Relaxed surfaces of V7Nb5O30 (Pm)

Miller indices refer to the conventional cell with roughly a = 11.9 Å, b = 11.0 Å, c = 4.1 Å, beta = 90.2°. A slab's termination, or an adsorbate's site, needn't be the most stable one. Unless it was free, the lattice is the bulk crystal's, which may come from another functional.

A (100) slab (10 Nb, 60 O and 14 V atoms), relaxed in r2SCAN+rVV10 with the first 42 atoms held:
84
Lattice="8.0433 0 0 0 10.9633 0 0 0 27.0236" pbc="T T F"
O 0.038 1.849 11.212
O 4.059 1.849 11.212
O 0.038 9.114 11.212
O 4.059 9.114 11.212
O 0.029 5.482 11.311
O 4.05 5.482 11.311
V 0.421 3.646 11.612
V 4.443 3.646 11.612
O 2.003 3.661 11.593
O 6.025 3.661 11.593
V 0.421 7.317 11.612
O 2.003 7.302 11.593
V 4.443 7.317 11.612
O 6.025 7.302 11.593
Nb 0.345 0 11.784
O 2.117 0 11.789
Nb 4.367 0 11.784
O 6.139 0 11.789
O 0.048 3.536 13.329
O 4.069 3.536 13.329
O 0.048 7.427 13.329
O 4.069 7.427 13.329
O 0.09 0 13.684
O 4.111 0 13.684
Nb 0.314 3.564 15.221
O 2.082 3.566 15.22
Nb 4.336 3.564 15.221
O 6.104 3.566 15.22
Nb 0.314 7.399 15.221
O 2.082 7.398 15.22
Nb 4.336 7.399 15.221
O 6.104 7.398 15.22
V 0.433 0 15.411
V 4.454 0 15.411
O 2.017 0 15.453
O 6.039 0 15.453
O 0.018 5.482 15.648
O 4.039 5.482 15.648
O 0.001 1.728 15.831
O 4.022 1.728 15.831
O 0.001 9.236 15.831
O 4.022 9.236 15.831
O 0.509 5.482 7.543
O 3.129 5.482 7.676
O 7.426 1.774 7.9
O 7.426 9.19 7.9
O 4.611 1.772 7.964
O 4.611 9.191 7.964
O 5.927 5.482 8.498
O 2.001 1.857 8.607
O 2.001 9.106 8.607
Nb 4.122 5.482 9.044
Nb 7.736 5.482 9.016
V 0.318 1.808 9.147
V 0.318 9.155 9.147
V 3.66 1.798 9.201
V 3.66 9.165 9.201
O 0.094 3.62 9.63
O 0.094 7.343 9.63
O 0.235 0 9.652
O 3.823 0 9.714
O 3.93 3.615 9.681
O 3.93 7.349 9.681
O 7.957 3.596 17.325
O 7.957 7.367 17.325
O 4.215 0 17.445
O 7.92 0 17.394
O 4.151 3.612 17.369
O 4.151 7.352 17.369
V 4.334 1.806 17.909
V 7.692 1.794 17.871
Nb 0.121 5.482 17.935
V 4.334 9.157 17.909
V 7.692 9.169 17.871
Nb 3.76 5.482 17.987
O 6.022 1.842 18.431
O 1.936 5.482 18.448
O 6.022 9.121 18.431
O 0.569 1.822 19.131
O 0.569 9.142 19.131
O 3.415 1.82 19.168
O 3.415 9.143 19.168
O 7.191 5.482 19.316
O 4.54 5.482 19.478

A (100) slab (20 Nb, 120 O and 28 V atoms), relaxed in r2SCAN+rVV10 with the first 90 atoms held:
168
Lattice="8.0433 0 0 0 10.9633 0 0 0 39.2242" pbc="T T F"
O 0.048 3.536 13.329
O 4.069 3.536 13.329
O 0.048 7.427 13.329
O 4.069 7.427 13.329
O 0.09 0 13.684
O 4.111 0 13.684
Nb 0.314 3.564 15.221
O 2.082 3.566 15.22
Nb 4.336 3.564 15.221
O 6.104 3.566 15.22
Nb 0.314 7.399 15.221
O 2.082 7.398 15.22
Nb 4.336 7.399 15.221
O 6.104 7.398 15.22
V 0.433 0 15.411
V 4.454 0 15.411
O 2.017 0 15.453
O 6.039 0 15.453
O 0.018 5.482 15.648
O 4.039 5.482 15.648
O 0.001 1.728 15.831
O 4.022 1.728 15.831
O 0.001 9.236 15.831
O 4.022 9.236 15.831
O 3.984 3.557 17.373
O 8.006 3.557 17.373
O 3.984 7.406 17.373
O 8.006 7.406 17.373
O 0.016 0 17.514
O 4.037 0 17.514
O 1.877 5.482 17.704
O 5.899 5.482 17.704
Nb 3.641 5.482 17.758
Nb 7.662 5.482 17.758
O 2.048 1.779 17.867
V 3.631 1.782 17.883
O 6.069 1.779 17.867
V 7.653 1.782 17.883
O 2.048 9.184 17.867
V 3.631 9.181 17.883
O 6.069 9.184 17.867
V 7.653 9.181 17.883
O 3.987 1.841 19.634
O 8.009 1.841 19.634
O 3.944 5.482 19.591
O 7.966 5.482 19.591
O 3.987 9.122 19.634
O 8.009 9.122 19.634
O 2.044 1.771 21.397
V 3.627 1.786 21.385
O 6.066 1.771 21.397
V 7.649 1.786 21.385
O 1.855 5.482 21.435
Nb 3.614 5.482 21.436
O 5.876 5.482 21.435
Nb 7.636 5.482 21.436
O 2.044 9.192 21.397
V 3.627 9.177 21.385
O 6.066 9.192 21.397
V 7.649 9.177 21.385
O 4.02 0 21.792
O 8.042 0 21.792
O 3.983 3.576 21.829
O 8.005 3.576 21.829
O 3.983 7.387 21.829
O 8.005 7.387 21.829
O 0.023 1.849 23.413
O 4.045 1.849 23.413
O 0.023 9.114 23.413
O 4.045 9.114 23.413
O 0.014 5.482 23.512
O 4.036 5.482 23.512
V 0.406 3.646 23.813
V 4.428 3.646 23.813
O 1.989 3.661 23.793
O 6.01 3.661 23.793
V 0.406 7.317 23.813
O 1.989 7.302 23.793
V 4.428 7.317 23.813
O 6.01 7.302 23.793
Nb 0.33 0 23.985
O 2.103 0 23.99
Nb 4.352 0 23.985
O 6.124 0 23.99
O 0.033 3.536 25.53
O 4.055 3.536 25.53
O 0.033 7.427 25.53
O 4.055 7.427 25.53
O 0.075 0 25.884
O 4.097 0 25.884
O 3.338 5.482 7.448
O 0.619 5.482 7.562
O 7.437 1.789 7.949
O 7.437 9.174 7.949
O 4.69 1.75 8.039
O 4.69 9.213 8.039
O 2.038 1.87 8.551
O 5.99 5.482 8.555
O 2.038 9.093 8.551
Nb 4.143 5.482 8.93
Nb 7.817 5.482 9.021
V 0.378 1.811 9.158
V 3.675 1.809 9.222
V 0.378 9.153 9.158
V 3.675 9.154 9.222
O 0.209 3.642 9.642
O 0.209 7.321 9.642
O 0.347 0 9.658
O 3.848 3.663 9.654
O 3.848 7.3 9.654
O 3.714 0 9.754
O 0.043 1.867 11.174
O 4.184 1.876 11.157
O 0.043 9.096 11.174
O 4.184 9.087 11.157
O 0.206 5.482 11.278
O 3.953 5.482 11.302
O 6.003 3.823 11.498
O 6.003 7.141 11.498
V 0.481 3.674 11.623
V 4.416 3.722 11.603
V 4.416 7.241 11.603
V 0.481 7.289 11.623
O 6.142 0 11.745
O 2.061 3.573 11.667
O 2.061 7.39 11.667
Nb 0.335 0 11.789
Nb 4.362 0 11.777
O 2.109 0 11.898
O 6.112 3.493 27.376
Nb 0.303 3.622 27.419
Nb 4.343 3.588 27.418
Nb 0.303 7.341 27.419
Nb 4.343 7.375 27.418
O 6.112 7.47 27.376
O 6.063 0 27.544
O 2.087 3.686 27.499
O 2.087 7.278 27.499
V 0.427 0 27.621
V 4.477 0 27.598
O 2.012 0 27.705
O 4.203 5.482 27.922
O 8.013 5.482 27.871
O 4.033 1.741 28.068
O 0.114 1.776 28.075
O 0.114 9.187 28.075
O 4.033 9.222 28.068
O 7.798 0 29.538
O 7.879 3.646 29.546
O 7.879 7.317 29.546
O 4.342 0 29.634
O 4.206 3.613 29.57
O 4.206 7.35 29.57
V 7.696 1.811 30.045
V 7.696 9.152 30.045
V 4.384 1.807 30.11
V 4.384 9.157 30.11
Nb 0.146 5.482 30.246
Nb 3.826 5.482 30.181
O 1.994 5.482 30.62
O 6.055 1.87 30.693
O 6.055 9.093 30.693
O 0.649 1.795 31.245
O 0.649 9.169 31.245
O 3.428 1.797 31.341
O 3.428 9.166 31.341
O 4.679 5.482 31.635
O 7.399 5.482 31.735
